Relaxed structures from a DFT study of cleavage through a sheet of interstitial N in the (111) plane of Cu (Fm-3m); 4.52 N per nm² or 1 per 4 primitive cells of the plane, neutral cell, cut between atomic planes 2.06 Å apart

They can include metastable forms, forms that only their symmetry keeps from distorting, and reference structures, such as a clean host or a free molecule. Many lattices were held, and may come from another functional. Learned potentials proposed many of the starting structures, and made any amorphous part.

A slab (28 Cu and 1 N atoms), relaxed in r2SCAN with the first 4 atoms held:
29
Lattice="5.0534 0 0 2.5267 4.3764 0 0 0 24.9" pbc="T T F"
Cu 1.264 0.729 12.439
Cu 3.791 0.729 12.439
Cu 2.527 2.917 12.439
Cu 5.054 2.917 12.439
Cu 1.264 0.729 6.295
Cu 3.791 0.729 6.3
Cu 2.528 2.918 6.295
Cu 5.054 2.918 6.295
Cu 2.527 1.459 8.338
Cu 5.054 1.459 8.338
Cu 3.791 3.647 8.337
Cu 6.317 3.646 8.338
Cu 1.264 2.188 10.39
Cu 3.791 2.189 10.386
Cu 2.528 4.376 10.386
Cu 5.053 4.376 10.386
Cu 2.527 1.459 14.499
Cu 5.054 1.459 14.499
Cu 3.791 3.647 14.486
Cu 6.317 3.647 14.499
Cu 1.264 2.188 16.531
Cu 3.791 2.198 16.551
Cu 2.536 4.371 16.551
Cu 5.045 4.371 16.551
Cu 3.791 0.729 18.576
Cu 1.264 0.672 18.652
Cu 2.577 2.946 18.652
Cu 5.004 2.946 18.652
N 1.264 2.188 19.644

A slab (28 Cu and 1 N atoms), relaxed in r2SCAN with the first 4 atoms held:
29
Lattice="5.0534 0 0 2.5267 4.3764 0 0 0 24.9" pbc="T T F"
Cu 1.263 0.727 12.439
Cu 3.789 0.727 12.439
Cu 2.526 2.916 12.439
Cu 5.053 2.916 12.439
Cu 1.264 0.726 6.292
Cu 3.788 0.726 6.292
Cu 2.526 2.916 6.297
Cu 5.053 2.917 6.292
Cu 2.526 1.456 8.335
Cu 5.053 1.457 8.337
Cu 3.79 3.645 8.335
Cu 6.315 3.645 8.335
Cu 1.265 2.187 10.385
Cu 3.787 2.187 10.385
Cu 2.526 4.372 10.385
Cu 5.053 4.374 10.388
Cu 2.526 1.453 14.493
Cu 5.053 1.457 14.523
Cu 3.793 3.647 14.493
Cu 6.313 3.647 14.493
Cu 5.053 0.037 16.56
Cu 3.823 2.167 16.56
Cu 6.283 2.167 16.56
Cu 5.053 4.374 16.563
N 2.526 2.916 17.856
Cu 5.053 1.457 18.72
Cu 2.526 1.343 18.849
Cu 3.888 3.702 18.849
Cu 6.218 3.702 18.849

A slab (28 Cu and 1 N atoms), relaxed in r2SCAN with the first 4 atoms held:
29
Lattice="5.0534 0 0 2.5267 4.3764 0 0 0 24.9" pbc="T T F"
Cu 1.264 0.729 12.439
Cu 3.79 0.729 12.439
Cu 2.527 2.917 12.439
Cu 5.054 2.917 12.439
Cu 1.262 0.728 6.296
Cu 3.792 0.728 6.296
Cu 2.527 2.919 6.296
Cu 5.054 2.917 6.295
Cu 2.527 1.458 8.336
Cu 5.054 1.459 8.337
Cu 3.791 3.646 8.337
Cu 6.317 3.646 8.337
Cu 2.527 0 10.387
Cu 1.264 2.187 10.387
Cu 3.79 2.187 10.387
Cu 2.527 4.376 10.383
Cu 2.527 1.458 14.486
Cu 5.054 1.455 14.5
Cu 3.788 3.648 14.5
Cu 6.32 3.648 14.5
Cu 2.527 0.003 16.537
Cu 1.267 2.186 16.537
Cu 3.787 2.186 16.537
Cu 2.527 4.376 16.57
Cu 1.217 0.702 18.638
Cu 3.837 0.702 18.638
Cu 5.054 2.917 18.557
Cu 2.527 2.971 18.638
N 2.527 1.458 19.631

A periodic cell of the crystal with a sheet of the guest (28 Cu and 1 N atoms), relaxed in r2SCAN with its height free:
29
Lattice="5.0534 0 0 2.5267 4.3764 0 -2.5267 -1.4588 14.7304" pbc="T T T"
Cu 2.535 2.901 1.109
Cu 1.32 0.686 1.17
Cu 3.754 0.688 1.164
Cu 5.062 2.957 1.17
Cu 2.536 1.447 3.229
Cu 3.794 3.628 3.231
Cu 6.329 3.63 3.229
Cu 5.062 1.443 3.259
Cu 0.009 -0.015 5.297
Cu 2.536 -0.015 5.295
Cu 1.273 2.173 5.296
Cu 3.799 2.173 5.297
Cu 1.274 0.715 7.354
Cu 3.8 0.714 7.355
Cu 2.537 2.903 7.354
Cu 5.064 2.903 7.354
Cu -1.252 -0.744 9.413
Cu 1.275 -0.744 9.411
Cu 0.011 1.445 9.414
Cu 2.538 1.445 9.413
Cu 2.538 -0.014 11.449
Cu 0.012 -0.019 11.48
Cu 1.278 2.176 11.483
Cu 3.798 2.177 11.48
Cu 1.227 0.742 13.544
Cu 3.846 0.741 13.536
Cu 5.064 2.849 13.544
Cu 2.538 2.903 13.603
N 2.541 -0.012 14.72
